Relaxed structures: Fm-3m BaO(100) on Cmcm MgTi2O5(001)

5 cells of BaO(100) on 4 of MgTi2O5(001), with [011] along [100]; the film is strained by −0.5% and −4.3% in the plane and +1.9% along its normal. The learned potential PET-MAD placed the film on the substrate, for up to three pairs of terminations. DFT then relaxed up to 6 Å on each side of the interface, with the rest of the substrate held and the rest of the film rigid, and the same atoms of each slab alone.

The interface (35 Ba, 16 Mg, 115 O and 32 Ti atoms), relaxed in r2SCAN+rVV10:
198
Lattice="3.7316 0 0 0 19.4103 0 0 0 51.2" pbc="T T F"
O 1.867 2.626 6.688
O 0.001 7.479 6.688
O 1.867 12.331 6.688
O 0.001 17.184 6.688
Mg 3.731 2.023 6.813
Mg 1.865 6.875 6.813
Mg 3.731 11.728 6.813
Mg 1.865 16.58 6.813
O 3.73 0.435 7.904
O 1.864 5.288 7.904
O 3.73 10.14 7.904
O 1.864 14.993 7.904
Ti 1.865 3.538 8.382
Ti 3.731 8.39 8.382
Ti 1.865 13.243 8.382
Ti 3.731 18.095 8.382
O 3.73 3.073 8.539
O 1.864 7.925 8.539
O 3.73 12.778 8.539
O 1.864 17.631 8.539
O 1.865 1.778 9.715
O 3.731 6.631 9.715
O 1.865 11.483 9.715
O 3.731 16.336 9.715
Ti 0.002 1.262 9.782
Ti 1.868 6.115 9.782
Ti 0.002 10.968 9.782
Ti 1.868 15.82 9.782
O 1.866 4.399 10.227
O 0.001 9.252 10.227
O 1.866 14.105 10.227
O 0.001 18.957 10.227
O 0 2.116 11.587
Mg 1.866 2.945 11.587
O 1.866 6.968 11.587
Mg 0 7.798 11.587
O 0 11.821 11.587
Mg 1.866 12.65 11.587
O 1.866 16.674 11.587
Mg 0 17.503 11.587
O 1.866 4.396 12.947
O 0 9.249 12.947
O 1.866 14.102 12.947
O 0 18.954 12.947
Ti 0 1.293 13.413
Ti 1.866 6.145 13.413
Ti 0 10.998 13.413
Ti 1.866 15.85 13.413
O 1.866 1.808 13.457
O 0 6.661 13.457
O 1.866 11.513 13.457
O 0 16.366 13.457
O 0 3.044 14.701
Ti 1.866 3.56 14.745
O 1.866 7.897 14.701
Ti 0 8.412 14.745
O 0 12.749 14.701
Ti 1.866 13.265 14.745
O 1.866 17.602 14.701
Ti 0 18.117 14.745
O 0 0.456 15.211
O 1.866 5.309 15.211
O 0 10.161 15.211
O 1.866 15.014 15.211
Mg 0 1.907 16.571
O 1.866 2.737 16.571
Mg 1.866 6.76 16.571
O 0 7.589 16.571
Mg 0 11.613 16.571
O 1.866 12.442 16.571
Mg 1.866 16.465 16.571
O 0 17.294 16.571
O 0 0.456 17.931
O 1.866 5.309 17.931
O 0 10.161 17.931
O 1.866 15.014 17.931
O 0 3.044 18.441
Ti 1.866 3.56 18.397
O 1.866 7.897 18.441
Ti 0 8.412 18.397
O 0 12.749 18.441
Ti 1.866 13.265 18.397
O 1.866 17.602 18.441
Ti 0 18.117 18.397
Ti 0 1.293 19.73
O 1.866 1.808 19.686
Ti 1.866 6.145 19.73
O 0 6.661 19.686
Ti 0 10.998 19.73
O 1.866 11.513 19.686
Ti 1.866 15.85 19.73
O 0 16.366 19.686
O 1.866 4.396 20.196
O 0 9.249 20.196
O 1.866 14.102 20.196
O 0 18.954 20.196
Mg 1.864 2.866 21.499
O 1.867 16.654 21.532
Mg 0.001 17.484 21.543
O 3.73 2.098 21.55
O 1.868 6.967 21.616
Mg 0.001 7.796 21.55
O 3.73 11.828 21.584
Mg 1.865 12.701 21.563
O 1.841 4.45 22.825
O 0.002 9.303 22.922
O 1.863 14.122 22.913
O 0.001 18.945 22.852
Ti 3.729 11.186 23.438
Ti 1.867 15.839 23.384
O 0.002 16.313 23.421
Ti 3.729 1.135 23.489
O 1.864 1.79 23.46
Ti 1.867 6.211 23.519
O 0.002 6.715 23.52
O 1.863 11.51 23.474
Ti 1.837 3.559 24.397
O 3.726 12.829 24.537
O 1.87 17.657 24.492
Ti 0.006 8.569 24.564
O 3.725 3.138 24.779
O 1.87 8.009 24.824
Ti 1.859 13.268 24.799
Ti 0.006 17.892 24.77
O 1.873 5.251 25.149
O 0.003 0.339 25.208
O 0.004 10.233 25.213
O 1.862 15.07 25.209
O 0.008 17.341 26.528
O 1.855 12.924 26.602
Ba 3.711 14.858 27.14
Ba 1.88 19.224 27.201
Ba 1.885 10.421 27.26
Ba 1.896 6.757 27.436
O 0.024 8.704 27.678
Ba 1.921 3.256 27.762
O 0.029 1.392 28.069
O 0.033 5.069 28.076
O 1.932 14.82 29.764
O 1.923 11.081 30.168
Ba 0.043 8.919 30.34
Ba 0.063 12.859 30.329
Ba 0.051 16.8 30.368
Ba 0.051 1.227 30.518
O 1.916 3.156 30.526
O 1.917 18.517 30.514
Ba 0.054 5.134 30.562
O 1.912 7.148 30.581
O 0.051 1.232 33.269
Ba 1.917 3.173 33.269
O 0.051 5.114 33.269
Ba 1.917 7.054 33.269
O 0.051 8.996 33.269
Ba 1.917 10.937 33.269
O 0.051 12.878 33.269
Ba 1.917 14.819 33.269
O 0.051 16.76 33.269
Ba 1.917 18.701 33.269
Ba 0.051 1.232 36.079
O 1.917 3.173 36.079
Ba 0.051 5.114 36.079
O 1.917 7.054 36.079
Ba 0.051 8.996 36.079
O 1.917 10.937 36.079
Ba 0.051 12.878 36.079
O 1.917 14.819 36.079
Ba 0.051 16.76 36.079
O 1.917 18.701 36.079
O 0.051 1.232 38.889
Ba 1.917 3.173 38.889
O 0.051 5.114 38.889
Ba 1.917 7.054 38.889
O 0.051 8.996 38.889
Ba 1.917 10.937 38.889
O 0.051 12.878 38.889
Ba 1.917 14.819 38.889
O 0.051 16.76 38.889
Ba 1.917 18.701 38.889
Ba 0.054 1.234 41.712
Ba 0.054 5.116 41.712
Ba 0.054 8.998 41.712
Ba 0.054 12.88 41.712
Ba 0.054 16.762 41.712
O 1.915 3.176 41.78
O 1.915 7.058 41.78
O 1.915 10.94 41.78
O 1.915 14.822 41.78
O 1.915 18.704 41.78
O 0.049 1.225 44.333
O 0.049 5.107 44.333
O 0.049 8.989 44.333
O 0.049 12.871 44.333
O 0.049 16.753 44.333
Ba 1.918 3.17 44.504
Ba 1.918 7.052 44.504
Ba 1.918 10.934 44.504
Ba 1.918 14.817 44.504
Ba 1.918 18.699 44.504

The strained slab of Fm-3m BaO(100) alone (35 Ba and 35 O atoms), relaxed in r2SCAN+rVV10:
70
Lattice="3.7316 0 0 0 19.4103 0 0 0 30.24" pbc="T T F"
Ba 1.918 3.176 6.708
Ba 1.918 7.058 6.707
Ba 1.92 10.941 6.707
Ba 1.92 14.823 6.707
Ba 1.919 18.705 6.708
O 0.052 1.234 6.869
O 0.052 5.116 6.868
O 0.052 8.998 6.867
O 0.052 12.88 6.867
O 0.052 16.762 6.868
O 1.918 3.177 9.394
O 1.919 7.059 9.393
O 1.919 10.941 9.392
O 1.919 14.823 9.393
O 1.919 18.705 9.393
Ba 0.053 1.235 9.492
Ba 0.053 5.118 9.492
Ba 0.054 9 9.491
Ba 0.053 12.882 9.491
Ba 0.053 16.763 9.491
O 0.054 1.236 12.315
Ba 1.919 3.177 12.315
O 0.054 5.118 12.315
Ba 1.919 7.059 12.315
O 0.054 9 12.315
Ba 1.919 10.941 12.315
O 0.054 12.882 12.315
Ba 1.919 14.823 12.315
O 0.054 16.764 12.315
Ba 1.919 18.705 12.315
Ba 0.054 1.236 15.125
O 1.919 3.177 15.125
Ba 0.054 5.118 15.125
O 1.919 7.059 15.125
Ba 0.054 9 15.125
O 1.919 10.941 15.125
Ba 0.054 12.882 15.125
O 1.919 14.823 15.125
Ba 0.054 16.764 15.125
O 1.919 18.705 15.125
O 0.054 1.236 17.935
Ba 1.919 3.177 17.935
O 0.054 5.118 17.935
Ba 1.919 7.059 17.935
O 0.054 9 17.935
Ba 1.919 10.941 17.935
O 0.054 12.882 17.935
Ba 1.919 14.823 17.935
O 0.054 16.764 17.935
Ba 1.919 18.705 17.935
Ba 0.057 1.238 20.758
O 1.917 3.18 20.826
Ba 0.057 5.12 20.758
O 1.917 7.062 20.826
Ba 0.057 9.002 20.758
O 1.917 10.944 20.826
Ba 0.057 12.884 20.758
O 1.917 14.826 20.826
Ba 0.057 16.766 20.758
O 1.917 18.709 20.826
O 0.052 1.23 23.379
O 0.052 5.112 23.379
O 0.052 8.994 23.379
O 0.052 12.876 23.379
O 0.052 16.758 23.379
Ba 1.921 3.175 23.55
Ba 1.921 7.057 23.55
Ba 1.921 10.939 23.55
Ba 1.921 14.821 23.55
Ba 1.921 18.703 23.55

The interface (35 Ba, 16 Mg, 115 O and 32 Ti atoms), relaxed in r2SCAN+rVV10:
198
Lattice="3.7316 0 0 0 19.4103 0 0 0 51.2" pbc="T T F"
O 1.865 4.427 6.713
O 3.731 9.279 6.713
O 1.865 14.132 6.713
O 3.731 18.984 6.713
O 1.866 1.772 7.192
O 0 6.624 7.192
O 1.866 11.477 7.192
O 0 16.329 7.192
Ti 3.73 1.22 7.362
Ti 1.864 6.073 7.362
Ti 3.73 10.925 7.362
Ti 1.864 15.778 7.362
Ti 1.864 3.481 8.375
Ti 3.73 8.333 8.375
Ti 1.864 13.186 8.375
Ti 3.73 18.038 8.375
O 0 3.031 8.453
O 1.866 7.883 8.453
O 0 12.736 8.453
O 1.866 17.588 8.453
O 3.73 0.427 9
O 1.865 5.279 9
O 3.73 10.132 9
O 1.865 14.984 9
O 1.866 2.743 10.306
O 0 7.596 10.306
O 1.866 12.448 10.306
O 0 17.301 10.306
Mg 3.731 1.929 10.358
Mg 1.865 6.782 10.358
Mg 3.731 11.634 10.358
Mg 1.865 16.487 10.358
O 0 0.456 11.682
O 1.866 5.309 11.682
O 0 10.161 11.682
O 1.866 15.014 11.682
Ti 1.866 3.56 12.149
Ti 0 8.412 12.149
Ti 1.866 13.265 12.149
Ti 0 18.117 12.149
O 0 3.044 12.193
O 1.866 7.897 12.193
O 0 12.749 12.193
O 1.866 17.602 12.193
O 1.866 1.808 13.438
O 0 6.661 13.438
O 1.866 11.513 13.438
O 0 16.366 13.438
Ti 0 1.293 13.481
Ti 1.866 6.145 13.481
Ti 0 10.998 13.481
Ti 1.866 15.85 13.481
O 1.866 4.396 13.947
O 0 9.249 13.947
O 1.866 14.102 13.947
O 0 18.954 13.947
O 0 2.116 15.307
Mg 1.866 2.945 15.307
O 1.866 6.968 15.307
Mg 0 7.798 15.307
O 0 11.821 15.307
Mg 1.866 12.65 15.307
O 1.866 16.674 15.307
Mg 0 17.503 15.307
O 1.866 4.396 16.667
O 0 9.249 16.667
O 1.866 14.102 16.667
O 0 18.954 16.667
Ti 0 1.293 17.133
Ti 1.866 6.145 17.133
Ti 0 10.998 17.133
Ti 1.866 15.85 17.133
O 1.866 1.808 17.177
O 0 6.661 17.177
O 1.866 11.513 17.177
O 0 16.366 17.177
O 0 3.044 18.422
O 1.866 7.897 18.422
O 0 12.749 18.422
O 1.866 17.602 18.422
Ti 1.866 3.56 18.466
Ti 0 8.412 18.466
Ti 1.866 13.265 18.466
Ti 0 18.117 18.466
O 0 0.456 18.932
O 1.866 5.309 18.932
O 0 10.161 18.932
O 1.866 15.014 18.932
Mg 3.698 1.884 20.304
O 1.83 2.742 20.322
O 0.017 7.584 20.299
Mg 3.704 11.626 20.294
O 1.836 12.458 20.283
Mg 1.911 16.456 20.288
O 0.048 17.298 20.284
Mg 1.88 6.739 20.351
O 3.675 0.422 21.641
O 3.64 10.167 21.626
O 1.973 15.007 21.625
O 1.906 5.253 21.737
Ti 1.811 3.504 22.128
Ti 0.003 8.48 22.085
Ti 1.831 13.294 22.103
O 1.957 17.629 22.143
Ti 0.075 18.103 22.095
O 3.664 3.054 22.189
O 1.899 7.912 22.195
O 3.676 12.779 22.156
O 1.743 1.783 23.329
O 0.164 16.388 23.326
O 0.098 6.559 23.384
O 1.746 11.554 23.353
Ti 2.022 15.899 23.447
Ti 3.618 1.271 23.453
Ti 1.964 6.081 23.528
Ti 3.621 11.102 23.511
O 0.005 9.321 23.948
O 1.867 14.16 23.935
O 0.046 18.953 23.99
O 1.843 4.38 24.164
Mg 0.206 7.742 24.954
O 3.503 2.023 25.161
Mg 1.618 2.674 25.248
O 2.056 7.1 25.219
O 3.506 11.959 25.176
O 2.158 16.666 25.17
Mg 0.337 17.472 25.227
Mg 1.59 12.8 25.26
Ba 3.216 4.573 27.044
O 1.343 13.562 27.145
Ba 2.551 0.281 27.22
O 0.571 17.878 27.208
O 1.467 2.728 27.286
Ba 3.113 15.396 27.338
Ba 3.162 11.604 27.773
Ba 2.902 7.969 27.912
O 1.165 6.124 28.045
O 1.213 9.848 28.03
O 2.877 0.201 29.889
Ba 1.109 2.314 30.035
O 2.936 15.715 30.016
Ba 0.965 17.762 30.051
Ba 1.111 5.936 30.539
O 2.96 8.037 30.546
O 2.984 12.001 30.491
Ba 1.131 13.841 30.48
O 2.978 4.032 30.577
Ba 1.111 9.902 30.606
Ba 2.961 0.224 33.265
O 1.095 2.165 33.265
Ba 2.961 4.106 33.265
O 1.095 6.047 33.265
Ba 2.961 7.988 33.265
O 1.095 9.929 33.265
Ba 2.961 11.87 33.265
O 1.095 13.811 33.265
Ba 2.961 15.752 33.265
O 1.095 17.693 33.265
O 2.961 0.224 36.075
Ba 1.095 2.165 36.075
O 2.961 4.106 36.075
Ba 1.095 6.047 36.075
O 2.961 7.988 36.075
Ba 1.095 9.929 36.075
O 2.961 11.87 36.075
Ba 1.095 13.811 36.075
O 2.961 15.752 36.075
Ba 1.095 17.693 36.075
Ba 2.961 0.224 38.885
O 1.095 2.165 38.885
Ba 2.961 4.106 38.885
O 1.095 6.047 38.885
Ba 2.961 7.988 38.885
O 1.095 9.929 38.885
Ba 2.961 11.87 38.885
O 1.095 13.811 38.885
Ba 2.961 15.752 38.885
O 1.095 17.693 38.885
Ba 1.098 2.167 41.708
Ba 1.098 6.049 41.708
Ba 1.098 9.931 41.708
Ba 1.098 13.813 41.708
Ba 1.098 17.695 41.708
O 2.959 0.227 41.776
O 2.959 4.109 41.776
O 2.959 7.991 41.776
O 2.959 11.873 41.776
O 2.959 15.755 41.776
O 1.093 2.158 44.329
O 1.093 6.04 44.329
O 1.093 9.922 44.329
O 1.093 13.805 44.329
O 1.093 17.686 44.329
Ba 2.963 0.221 44.5
Ba 2.963 4.104 44.5
Ba 2.963 7.986 44.5
Ba 2.963 11.868 44.5
Ba 2.963 15.75 44.5
